Relaxed surfaces of Lu5Ag2Sb (I4/mcm)

Miller indices refer to the conventional cell with roughly a = 7.9 Å, c = 12.7 Å. A slab's termination, or an adsorbate's site, needn't be the most stable one. Unless it was free, the lattice is the bulk crystal's, which may come from another functional.

A (001) slab (8 Ag, 20 Lu and 4 Sb atoms), relaxed in r2SCAN+rVV10 with the first 16 atoms held:
32
Lattice="7.828 0 0 0 7.828 0 0 0 26.6439" pbc="T T F"
Lu 0 0 10.795
Ag 2.853 1.061 10.795
Ag 6.767 2.853 10.795
Lu 3.914 3.914 10.795
Ag 1.061 4.976 10.795
Ag 4.976 6.767 10.795
Lu 5.121 1.207 12.674
Lu 1.207 2.707 12.674
Lu 6.621 5.121 12.674
Lu 2.707 6.621 12.674
Sb 0 0 13.97
Sb 3.914 3.914 13.97
Lu 2.707 1.207 15.266
Lu 6.621 2.707 15.266
Lu 1.207 5.121 15.266
Lu 5.121 6.621 15.266
Sb 0 0 7.738
Sb 3.914 3.914 7.738
Lu 5.264 1.35 8.882
Lu 1.35 2.564 8.882
Lu 6.478 5.264 8.882
Lu 2.564 6.478 8.882
Lu 0 0 17.088
Lu 3.914 3.914 17.088
Ag 4.947 1.033 17.202
Ag 1.033 2.881 17.202
Ag 6.795 4.947 17.202
Ag 2.881 6.795 17.202
Lu 2.602 1.312 18.946
Lu 6.516 2.602 18.946
Lu 1.312 5.226 18.946
Lu 5.226 6.516 18.946

A (001) slab (16 Ag, 40 Lu and 8 Sb atoms), relaxed in r2SCAN+rVV10:
64
Lattice="7.828 0 0 0 15.6561 0 0 0 27.9401" pbc="T T F"
Sb 3.898 11.825 7.717
Sb 7.812 15.573 7.717
Lu 1.238 2.439 8.924
Lu 5.152 9.304 8.924
Lu 6.452 13.087 8.891
Lu 2.538 14.311 8.891
Lu 5.322 1.206 8.959
Lu 6.482 5.219 8.978
Lu 2.568 6.523 8.978
Lu 1.408 10.536 8.959
Ag 1.011 4.916 10.645
Ag 4.925 6.826 10.645
Ag 2.921 1.017 10.727
Ag 6.767 2.89 10.727
Ag 2.853 8.852 10.727
Ag 6.835 10.725 10.727
Lu 3.887 3.859 10.774
Lu 7.801 7.883 10.774
Lu 3.91 11.819 10.861
Ag 1.044 12.777 10.86
Ag 4.958 14.621 10.86
Lu 7.824 15.579 10.861
Lu 1.195 2.717 12.612
Lu 6.589 5.171 12.619
Lu 2.675 6.571 12.619
Lu 5.109 9.025 12.612
Lu 5.17 1.285 12.672
Lu 1.256 10.458 12.672
Lu 6.6 12.905 12.702
Lu 2.686 14.494 12.702
Sb 0 0.049 13.97
Sb 3.914 3.955 13.97
Sb 0 7.787 13.97
Sb 3.914 11.693 13.97
Lu 1.228 12.905 15.238
Lu 5.142 14.494 15.238
Lu 2.658 1.285 15.268
Lu 6.633 2.717 15.328
Lu 1.239 5.171 15.321
Lu 5.153 6.571 15.321
Lu 2.719 9.025 15.328
Lu 6.572 10.458 15.268
Lu 3.918 11.819 17.079
Ag 6.784 12.777 17.08
Ag 2.87 14.621 17.08
Lu 0.004 15.579 17.079
Ag 4.907 1.017 17.213
Ag 1.061 2.89 17.213
Lu 3.941 3.859 17.166
Lu 0.027 7.883 17.166
Ag 4.975 8.852 17.213
Ag 0.993 10.725 17.213
Ag 6.817 4.916 17.295
Ag 2.903 6.826 17.295
Lu 2.506 1.206 18.981
Lu 6.59 2.439 19.016
Lu 1.346 5.219 18.962
Lu 5.26 6.523 18.962
Lu 2.676 9.304 19.016
Lu 6.42 10.536 18.981
Lu 1.376 13.087 19.049
Lu 5.29 14.311 19.049
Sb 3.93 11.825 20.223
Sb 0.016 15.573 20.223

A (100) slab (12 Ag, 30 Lu and 6 Sb atoms), relaxed in r2SCAN+rVV10:
48
Lattice="7.828 0 0 0 12.7001 0 0 0 25.4823" pbc="T T F"
Ag 4.803 0 7.818
Ag 3.025 6.35 7.818
Lu 2.585 1.981 7.852
Lu 5.243 4.369 7.852
Lu 5.243 8.331 7.852
Lu 2.585 10.719 7.852
Lu 7.627 0 8.691
Lu 0.201 6.35 8.691
Sb 0 3.175 8.855
Sb 0 9.525 8.855
Ag 2.709 0 9.891
Ag 5.119 6.35 9.891
Lu 5.062 1.849 10.094
Lu 2.766 4.501 10.094
Lu 2.766 8.199 10.094
Lu 5.062 10.851 10.094
Lu 1.195 1.881 11.512
Lu 6.633 4.469 11.512
Lu 6.633 8.231 11.512
Lu 1.195 10.819 11.512
Ag 6.761 0 11.661
Ag 1.067 6.35 11.661
Lu 3.914 0 12.741
Sb 3.914 3.175 12.741
Lu 3.914 6.35 12.741
Sb 3.914 9.525 12.741
Ag 1.067 0 13.821
Ag 6.761 6.35 13.821
Lu 6.633 1.881 13.971
Lu 1.195 4.469 13.971
Lu 1.195 8.231 13.971
Lu 6.633 10.819 13.971
Lu 2.766 1.849 15.388
Lu 5.062 4.501 15.388
Lu 5.062 8.199 15.388
Lu 2.766 10.851 15.388
Ag 5.119 0 15.591
Ag 2.709 6.35 15.591
Sb 0 3.175 16.627
Sb 0 9.525 16.627
Lu 0.201 0 16.791
Lu 7.627 6.35 16.791
Lu 5.243 1.981 17.63
Lu 2.585 4.369 17.63
Lu 2.585 8.331 17.63
Lu 5.243 10.719 17.63
Ag 3.025 0 17.664
Ag 4.803 6.35 17.664

A (114) slab (16 Ag, 40 Lu and 8 Sb atoms), relaxed in r2SCAN+rVV10:
64
Lattice="11.0705 0 0 5.5353 12.7624 0 0 0 26.2564" pbc="T T F"
Ag 8.308 1.375 7.87
Lu 8.301 11.086 7.919
Ag 2.762 1.154 8.353
Lu 8.307 4.341 8.637
Lu 4.653 9.163 8.78
Lu 11.954 9.164 8.777
Lu 10.894 0.045 8.933
Lu 5.71 0.056 8.924
Sb 5.688 6.169 8.913
Sb 10.92 6.173 8.915
Lu 4.565 3.249 9.351
Lu 12.019 3.246 9.352
Ag 13.835 11.496 9.359
Lu 8.304 7.789 9.638
Ag 6.77 10.369 10.16
Ag 9.838 10.37 10.157
Lu 2.767 6.097 10.445
Lu 8.304 1.716 10.566
Lu 2.769 0.104 11.022
Ag 13.839 8.988 10.975
Lu 6.616 4.603 11.552
Lu 9.989 4.605 11.553
Lu 5.519 7.895 11.739
Lu 11.094 7.897 11.742
Sb 5.491 1.51 11.845
Sb 11.111 1.509 11.849
Lu 12.142 11.283 11.898
Lu 15.526 11.282 11.905
Lu 2.762 3.178 12.367
Ag 8.305 6.894 12.392
Lu 8.307 9.865 12.553
Ag 4.223 5.56 13.124
Ag 12.383 5.561 13.132
Lu 8.298 1.255 13.704
Ag 8.3 4.226 13.864
Lu 13.844 7.943 13.889
Sb 5.494 9.612 14.408
Sb 11.115 9.61 14.412
Lu 6.615 12.601 14.352
Lu 9.999 12.599 14.358
Lu 5.512 3.224 14.514
Lu 11.087 3.225 14.518
Lu 6.617 6.516 14.704
Lu 9.99 6.518 14.705
Lu 13.837 11.016 15.235
Ag 2.767 2.133 15.282
Lu 8.301 9.404 15.69
Lu 2.769 5.024 15.811
Ag 6.768 0.751 16.1
Ag 9.836 0.752 16.097
Lu 8.301 3.332 16.619
Lu 4.586 7.874 16.904
Lu 12.04 7.872 16.906
Ag 8.306 12.387 16.898
Sb 5.686 4.947 17.341
Sb 10.917 4.952 17.343
Lu 5.711 11.076 17.323
Lu 10.896 11.065 17.332
Lu 0.882 1.957 17.477
Lu 4.652 1.956 17.48
Lu 8.298 6.779 17.62
Ag 13.844 9.967 17.904
Lu 8.304 0.034 18.338
Ag 8.298 9.745 18.386

A (102) slab (20 Ag, 50 Lu and 10 Sb atoms), relaxed in r2SCAN+rVV10:
80
Lattice="7.828 0 0 0 20.1595 0 0 0 26.5004" pbc="T T F"
Ag 1.236 1.532 7.663
Ag 6.592 11.612 7.663
Lu 6.547 8.605 7.822
Lu 1.281 18.685 7.822
Lu 2.719 4.133 8.177
Lu 5.109 14.213 8.177
Sb 0.063 5.881 8.301
Sb 7.765 15.96 8.301
Lu 4.063 0.971 8.357
Lu 3.765 11.051 8.357
Lu 2.557 7.688 8.648
Lu 5.271 17.768 8.648
Ag 6.847 0.127 8.86
Ag 0.981 10.206 8.86
Lu 6.728 3.086 8.991
Lu 1.1 13.166 8.991
Lu 5.141 5.843 10.063
Ag 4.884 8.811 10.057
Lu 2.687 15.923 10.063
Ag 2.944 18.891 10.057
Lu 1.267 1.209 10.49
Lu 6.561 11.289 10.49
Sb 3.951 2.935 10.807
Lu 7.784 7.979 10.811
Sb 3.877 13.015 10.807
Lu 0.044 18.059 10.811
Lu 1.24 4.692 11.043
Lu 6.588 14.772 11.043
Lu 5.209 0.03 11.443
Lu 2.619 10.11 11.443
Ag 2.822 7.167 11.458
Ag 5.006 17.247 11.458
Lu 6.637 2.851 12.541
Lu 1.191 12.931 12.541
Ag 6.767 5.778 12.57
Ag 1.061 15.858 12.57
Lu 5.076 8.238 12.968
Lu 2.752 18.318 12.968
Lu 3.914 4.961 13.25
Sb 7.753 10.001 13.25
Lu 3.914 15.041 13.25
Sb 0.075 20.081 13.25
Lu 2.752 1.684 13.532
Lu 5.076 11.764 13.532
Ag 1.061 4.144 13.93
Ag 6.767 14.224 13.93
Lu 1.191 7.071 13.959
Lu 6.637 17.151 13.959
Ag 5.006 2.755 15.042
Ag 2.822 12.835 15.042
Lu 2.619 9.892 15.057
Lu 5.209 19.972 15.057
Lu 6.588 5.23 15.458
Lu 1.24 15.31 15.458
Lu 0.044 1.943 15.689
Sb 3.877 6.987 15.693
Lu 7.784 12.023 15.689
Sb 3.951 17.067 15.693
Lu 6.561 8.713 16.01
Lu 1.267 18.793 16.01
Ag 2.944 1.111 16.443
Lu 2.687 4.079 16.437
Ag 4.884 11.191 16.443
Lu 5.141 14.159 16.437
Lu 1.1 6.836 17.509
Lu 6.728 16.916 17.509
Ag 0.981 9.796 17.641
Ag 6.847 19.875 17.641
Lu 5.271 2.234 17.853
Lu 2.557 12.314 17.853
Lu 3.765 8.951 18.144
Lu 4.063 19.031 18.144
Sb 7.765 4.042 18.2
Sb 0.063 14.121 18.2
Lu 5.109 5.789 18.323
Lu 2.719 15.869 18.323
Lu 1.281 1.317 18.678
Lu 6.547 11.397 18.678
Ag 6.592 8.39 18.837
Ag 1.236 18.47 18.837

A (310) slab (20 Ag, 50 Lu and 10 Sb atoms), relaxed in r2SCAN+rVV10:
80
Lattice="12.7001 0 0 -6.35 12.3772 0 0 0 26.2745" pbc="T T F"
Ag 0 2.523 7.71
Lu 4.551 2.86 7.897
Lu 8.15 2.86 7.897
Lu 4.335 6.982 7.987
Lu 8.365 6.982 7.987
Ag 0 6.897 8.117
Lu 0 9.898 8.064
Sb -3.22 9.903 8.165
Sb 3.22 9.903 8.165
Lu 6.35 9.92 8.167
Ag 6.35 0.575 8.354
Lu 1.863 0.425 8.544
Lu 10.837 0.425 8.544
Ag 6.35 4.946 8.625
Lu -1.827 4.615 8.821
Lu 1.827 4.615 8.821
Ag 6.35 7.534 9.992
Lu -1.867 7.719 10.22
Lu 1.867 7.719 10.22
Lu -1.879 11.833 10.338
Lu 1.879 11.833 10.338
Ag 6.35 11.8 10.538
Lu 0 2.443 10.689
Lu 6.35 2.416 10.72
Sb 3.188 2.46 10.696
Sb 9.513 2.46 10.696
Lu 4.499 5.4 10.935
Lu 8.202 5.4 10.935
Ag 0 5.502 10.861
Lu -4.502 9.603 11.113
Lu 4.502 9.603 11.113
Ag 0 9.784 11.151
Ag 6.35 0.069 12.55
Lu 1.89 0.278 12.631
Lu 10.81 0.278 12.631
Lu -1.898 4.49 12.877
Lu 1.898 4.49 12.877
Ag 6.35 4.378 13.042
Sb -3.19 7.426 13.137
Lu 0 7.426 13.137
Sb 3.19 7.426 13.137
Lu 6.35 7.426 13.137
Ag 6.35 10.475 13.232
Lu -1.898 10.363 13.398
Lu 1.898 10.363 13.398
Lu 4.46 2.198 13.644
Lu 8.24 2.198 13.644
Ag 0 2.407 13.725
Ag 0 5.068 15.123
Lu 4.502 5.249 15.161
Lu 8.198 5.249 15.161
Lu -4.499 9.453 15.339
Lu 4.499 9.453 15.339
Ag 0 9.35 15.414
Sb 3.162 0.016 15.579
Lu 6.35 0.032 15.586
Sb 9.538 0.016 15.579
Lu 0 0.059 15.554
Ag 6.35 3.052 15.736
Lu 1.879 3.019 15.937
Lu 10.821 3.019 15.937
Lu -1.867 7.133 16.054
Lu 1.867 7.133 16.054
Ag 6.35 7.319 16.283
Lu -1.827 10.238 17.453
Lu 1.827 10.238 17.453
Ag 6.35 9.907 17.65
Lu 4.487 2.051 17.73
Lu 8.213 2.051 17.73
Ag 0 1.901 17.92
Sb 3.22 4.95 18.11
Lu 6.35 4.932 18.107
Sb 9.48 4.95 18.11
Lu 0 4.954 18.21
Ag 0 7.956 18.158
Lu 4.335 7.871 18.287
Lu 8.365 7.871 18.287
Lu -4.551 11.993 18.378
Lu 4.551 11.993 18.378
Ag 0 12.329 18.564

A (213) slab (16 Ag, 40 Lu and 8 Sb atoms), relaxed in r2SCAN+rVV10 with the first 29 atoms held:
64
Lattice="8.4239 0 0 3.6372 17.1219 0 0 0 25.3569" pbc="T T F"
Ag 2.968 10.44 10.626
Lu 3.263 0.544 10.74
Ag 1.982 6.252 10.741
Lu 9.976 15.909 10.728
Lu 5.506 11.908 10.942
Lu 1.15 3.335 10.992
Lu 8.854 11.883 11.043
Ag 0.317 0.418 11.244
Lu 7.46 6.125 11.245
Lu 4.384 7.882 11.257
Ag 2.968 13.352 11.358
Lu 6.339 2.099 11.56
Sb 7.18 14.58 11.667
Lu 9.573 8.703 12.341
Sb 3.543 2.826 13.016
Lu 4.384 15.308 13.123
Ag 7.755 4.055 13.324
Lu 6.339 9.524 13.426
Lu 3.263 11.281 13.438
Ag 10.406 16.988 13.439
Lu 1.869 5.523 13.639
Lu 5.217 5.498 13.741
Lu 9.573 14.071 13.69
Ag 8.741 11.155 13.942
Lu 7.46 16.862 13.943
Lu 0.747 1.497 13.955
Ag 7.755 6.966 14.056
Lu 6.339 12.835 14.258
Sb 3.543 8.195 14.365
Sb 10.716 15.692 7.681
Lu 7.921 10.877 7.832
Ag 6.548 16.877 8.003
Lu 1.467 5.114 8.138
Lu 6.853 7.019 8.117
Ag 5.596 12.576 8.097
Lu 4.772 9.72 8.29
Lu 5.491 1.163 8.38
Lu 0.353 1.157 8.487
Ag 3.905 6.891 8.517
Lu 11.014 12.602 8.543
Lu 8.013 14.289 8.601
Ag 2.905 2.583 8.659
Sb 7.152 3.826 8.856
Lu 9.918 8.492 8.958
Lu 4.755 15.084 9.565
Lu 4.399 4.591 10.296
Sb 7.147 9.215 10.376
Lu 5.964 2.353 15.111
Lu 9.132 8.897 15.735
Sb 3.494 13.61 15.791
Lu 2.692 3.136 16.076
Lu 8.115 4.842 16.14
Ag 7.708 14.808 16.149
Ag 6.7 10.625 16.214
Lu 10.322 16.267 16.195
Lu 5.222 16.358 16.336
Lu 5.929 7.711 16.412
Lu 9.198 12.291 16.518
Ag 5.106 4.855 16.595
Lu 3.765 10.309 16.638
Ag 4.183 0.57 16.675
Lu 2.762 6.541 16.883
Sb 8.401 1.775 17.007
Lu 5.843 13.072 17.527
